Relaxed crystal structures

MgUB2O7 (Pbcm), relaxed in r2SCAN:
{"group": "Pbcm", "cell": {"a": 7.345, "b": 9.777, "c": 7.888}, "sites": [["Mg", "4d", 0.2347, 0.0485, 0.25], ["U", "4d", 0.2233, 0.4478, 0.25], ["B", "4d", 0.129, 0.7419, 0.25], ["B", "4d", 0.4686, 0.7879, 0.25], ["O", "4d", 0.0189, 0.6317, 0.25], ["O", "4d", 0.0756, 0.8729, 0.25], ["O", "4d", 0.3157, 0.7024, 0.25], ["O", "4d", 0.3613, 0.2331, 0.25], ["O", "4d", 0.4567, 0.9265, 0.25], ["O", "8e", 0.2266, 0.0498, 0.5207]]}

Na3Al3(BO3)4 (I-43d), relaxed in r2SCAN:
{"group": "I-43d", "cell": {"a": 10.736}, "sites": [["Na", "12b", 0.875, 0, 0.25], ["Al", "12a", 0.375, 0, 0.25], ["B", "16c", 0.9814, 0.9814, 0.9814], ["O", "48e", 0.0327, 0.0371, 0.8786]]}

NaMgBO3 (P213), relaxed in r2SCAN:
{"group": "P2_13", "cell": {"a": 6.466}, "sites": [["Na", "4a", 0.1061, 0.1061, 0.1061], ["Mg", "4a", 0.84, 0.84, 0.84], ["B", "4a", 0.4416, 0.4416, 0.4416], ["O", "12b", 0.463, 0.2759, 0.5735]]}

KNaB2O4 (R32), relaxed in PBEsol:
{"group": "R32", "cell": {"a": 12.412, "c": 6.867}, "sites": [["Na", "9d", 0.4414, 0, 0], ["K", "9e", 0.5595, 0, 0.5], ["B", "9d", 0.1166, 0, 0], ["B", "9e", 0.8839, 0, 0.5], ["O", "9d", 0.2232, 0, 0], ["O", "9e", 0.778, 0, 0.5], ["O", "9d", 0.8889, 0, 0], ["O", "9e", 0.1124, 0, 0.5]]}

Li3Al3(BO3)4 (I-43d), relaxed in PBEsol:
{"group": "I-43d", "cell": {"a": 10.328}, "sites": [["Li", "12b", 0.875, 0, 0.25], ["Al", "12a", 0.375, 0, 0.25], ["B", "16c", 0.9869, 0.9869, 0.9869], ["O", "48e", 0.0294, 0.0541, 0.88]]}

NaCaBO3 (P213), relaxed in r2SCAN:
{"group": "P2_13", "cell": {"a": 7.026}, "sites": [["Na", "4a", 0.1407, 0.1407, 0.1407], ["Ca", "4a", 0.8385, 0.8385, 0.8385], ["B", "4a", 0.4604, 0.4604, 0.4604], ["O", "12b", 0.4823, 0.3059, 0.581]]}

LiMgBO3 (P213), relaxed in r2SCAN:
{"group": "P2_13", "cell": {"a": 6.271}, "sites": [["Li", "4a", 0.1539, 0.1539, 0.1539], ["Mg", "4a", 0.8339, 0.8339, 0.8339], ["B", "4a", 0.465, 0.465, 0.465], ["O", "12b", 0.4899, 0.2894, 0.5939]]}

KNaB2O4 (R3), relaxed in PBEsol:
{"group": "R3", "cell": {"a": 12.364, "c": 6.901}, "sites": [["Na", "9b", 0.4303, 0.0103, 0], ["K", "9b", 0.5653, 0.0034, 0.5075], ["B", "9b", 0.1157, -0.0024, 0.004], ["B", "9b", 0.8728, 0.9755, 0.4902], ["O", "9b", 0.2214, -0.0052, 0.0081], ["O", "9b", 0.757, 0.952, 0.4752], ["O", "9b", 0.8897, 0.0024, 0.0012], ["O", "9b", 0.1227, 0.0238, 0.4976]]}

NaLiB2O4 (R3), relaxed in r2SCAN:
{"group": "R3", "cell": {"a": 11.425, "c": 6.275}, "sites": [["Li", "9b", 0.4203, 0.0066, 0], ["Na", "9b", 0.569, 0.0038, 0.5316], ["B", "9b", 0.1222, 0.9934, 0.0327], ["B", "9b", 0.8608, 0.9657, 0.5182], ["O", "9b", 0.2319, 0.9845, 0.047], ["O", "9b", 0.7349, 0.9315, 0.4808], ["O", "9b", 0.8831, 0.0065, 0.0263], ["O", "9b", 0.1344, 0.0335, 0.5359]]}

KNaB2O4 (P1), relaxed in r2SCAN:
{"group": "P1", "cell": {"a": 7.381, "b": 7.566, "c": 7.559, "alpha": 113, "beta": 110.93, "gamma": 109.29}, "sites": [["Na", "1a", 0.69, 0.81, 0.25], ["Na", "1a", 0.3639, 0.2398, 0.7854], ["Na", "1a", 0.3011, 0.7598, 0.8294], ["K", "1a", 0.8098, 0.3518, 0.2301], ["K", "1a", 0.8669, 0.297, 0.7204], ["K", "1a", 0.2268, 0.7803, 0.3308], ["B", "1a", 0.4154, 0.1476, 0.2675], ["B", "1a", 0.3083, 0.3886, 0.1643], ["B", "1a", 0.2201, 0.309, 0.4245], ["B", "1a", 0.6625, 0.9115, 0.7772], ["B", "1a", 0.7855, 0.6876, 0.9006], ["B", "1a", 0.9089, 0.7992, 0.6722], ["O", "1a", 0.511, 0.0278, 0.2514], ["O", "1a", 0.3162, 0.4959, 0.0642], ["O", "1a", 0.1286, 0.3295, 0.5456], ["O", "1a", 0.556, 1.0201, 0.7792], ["O", "1a", 0.7745, 0.5776, 0.9984], ["O", "1a", 1.0237, 0.8025, 0.5741], ["O", "1a", 0.2122, 0.4047, 0.2966], ["O", "1a", 0.3336, 0.1903, 0.4126], ["O", "1a", 0.3942, 0.2459, 0.1432], ["O", "1a", 0.9113, 0.6984, 0.7962], ["O", "1a", 0.7703, 0.8908, 0.656], ["O", "1a", 0.6753, 0.8086, 0.8982]]}
